Relaxed structures from a DFT study of CH3C(C)CHC(C)C adsorbed on Ru(0001)

They can include metastable forms and reference structures, such as a clean host or a free molecule. Learned potentials proposed many of the starting structures, and made any amorphous part.

A slab (C7H4Ru64), relaxed in rev-vdW-DF2 with the first 32 atoms held:
75
Lattice="10.8425 0 0 -5.4212 9.3898 0 0 0 25" pbc="T T F"
Ru 0 1.565 6
Ru 2.711 1.565 6
Ru 5.421 1.565 6
Ru 8.132 1.565 6
Ru -1.355 3.912 6
Ru 1.355 3.912 6
Ru 4.066 3.912 6
Ru 6.777 3.912 6
Ru -2.711 6.26 6
Ru 0 6.26 6
Ru 2.711 6.26 6
Ru 5.421 6.26 6
Ru -4.066 8.607 6
Ru -1.355 8.607 6
Ru 1.355 8.607 6
Ru 4.066 8.607 6
Ru 1.355 0.783 8.138
Ru 4.066 0.783 8.138
Ru 6.777 0.783 8.138
Ru 9.487 0.783 8.138
Ru 0 3.13 8.138
Ru 2.711 3.13 8.138
Ru 5.421 3.13 8.138
Ru 8.132 3.13 8.138
Ru -1.355 5.477 8.138
Ru 1.355 5.477 8.138
Ru 4.066 5.477 8.138
Ru 6.777 5.477 8.138
Ru -2.711 7.825 8.138
Ru 0 7.825 8.138
Ru 2.711 7.825 8.138
Ru 5.421 7.825 8.138
Ru 5.429 6.203 10.23
Ru -4.004 8.63 10.224
Ru 4.013 8.641 10.218
Ru -0.012 1.57 10.264
Ru 2.715 1.571 10.287
Ru 5.421 1.559 10.28
Ru 8.138 1.565 10.27
Ru -1.341 3.901 10.278
Ru 1.352 3.898 10.287
Ru 4.081 3.916 10.277
Ru 6.769 3.928 10.284
Ru -2.714 6.243 10.299
Ru 0.009 6.256 10.276
Ru 2.728 6.251 10.31
Ru -1.339 8.602 10.263
Ru 1.36 8.611 10.258
Ru 5.462 7.855 12.169
Ru 4.092 0.78 12.328
Ru 6.756 0.813 12.337
Ru 5.43 3.09 12.339
Ru 2.761 3.169 12.343
Ru 8.095 3.156 12.339
Ru -1.344 5.449 12.346
Ru 1.355 5.453 12.348
Ru -2.627 7.816 12.328
Ru 0.015 7.825 12.333
Ru 1.45 0.729 12.422
Ru 2.642 7.779 12.41
Ru 9.436 0.775 12.493
Ru 0.008 3.135 12.458
Ru 4.047 5.477 12.46
Ru 6.798 5.5 12.475
C 4.03 8.487 13.621
C 0 1.521 13.697
C 5.391 6.454 13.674
C 5.205 7.853 14.22
C 0.874 0.804 14.595
C -4.533 8.746 14.583
H -3.664 8.275 15.063
H 1.968 2.551 15.233
C 1.773 1.522 15.569
H 2.734 0.999 15.689
H 1.284 1.573 16.557

A slab (C7H4Ru64), relaxed in rev-vdW-DF2 with the first 32 atoms held:
75
Lattice="10.8425 0 0 -5.4212 9.3898 0 0 0 25" pbc="T T F"
Ru 0 1.565 6
Ru 2.711 1.565 6
Ru 5.421 1.565 6
Ru 8.132 1.565 6
Ru -1.355 3.912 6
Ru 1.355 3.912 6
Ru 4.066 3.912 6
Ru 6.777 3.912 6
Ru -2.711 6.26 6
Ru 0 6.26 6
Ru 2.711 6.26 6
Ru 5.421 6.26 6
Ru -4.066 8.607 6
Ru -1.355 8.607 6
Ru 1.355 8.607 6
Ru 4.066 8.607 6
Ru 1.355 0.783 8.138
Ru 4.066 0.783 8.138
Ru 6.777 0.783 8.138
Ru 9.487 0.783 8.138
Ru 0 3.13 8.138
Ru 2.711 3.13 8.138
Ru 5.421 3.13 8.138
Ru 8.132 3.13 8.138
Ru -1.355 5.477 8.138
Ru 1.355 5.477 8.138
Ru 4.066 5.477 8.138
Ru 6.777 5.477 8.138
Ru -2.711 7.825 8.138
Ru 0 7.825 8.138
Ru 2.711 7.825 8.138
Ru 5.421 7.825 8.138
Ru 2.682 6.277 10.23
Ru 0.007 1.561 10.267
Ru 2.715 1.569 10.287
Ru 5.412 1.558 10.254
Ru 8.137 1.555 10.267
Ru -1.344 3.912 10.266
Ru 1.386 3.892 10.283
Ru 4.06 3.898 10.267
Ru 6.786 3.907 10.281
Ru -2.709 6.271 10.254
Ru 0.004 6.263 10.268
Ru 5.431 6.272 10.268
Ru -4.067 8.601 10.287
Ru -1.349 8.603 10.277
Ru 1.354 8.603 10.268
Ru 4.098 8.591 10.283
Ru 4.066 0.748 12.329
Ru 9.496 0.749 12.338
Ru 1.343 0.79 12.346
Ru 6.764 0.8 12.329
Ru 0.033 3.139 12.337
Ru 8.153 3.117 12.327
Ru -1.377 5.479 12.329
Ru -2.68 7.841 12.329
Ru -0.024 7.838 12.333
Ru 5.497 3.095 12.39
Ru 1.22 5.433 12.382
Ru 6.845 5.429 12.39
Ru 3.988 5.523 12.379
Ru 2.681 7.964 12.383
Ru 2.728 3.095 12.483
Ru 5.46 7.827 12.484
C 2.445 6.413 13.577
C 4.277 3.932 13.69
C 5.512 6.068 13.69
C 4.561 5.193 14.402
C 2.558 6.345 15.03
C 3.67 5.706 15.459
H 0.521 6.489 15.698
H 1.397 8.029 15.686
C 1.499 6.954 15.899
H 3.924 5.559 16.512
H 1.74 6.824 16.962
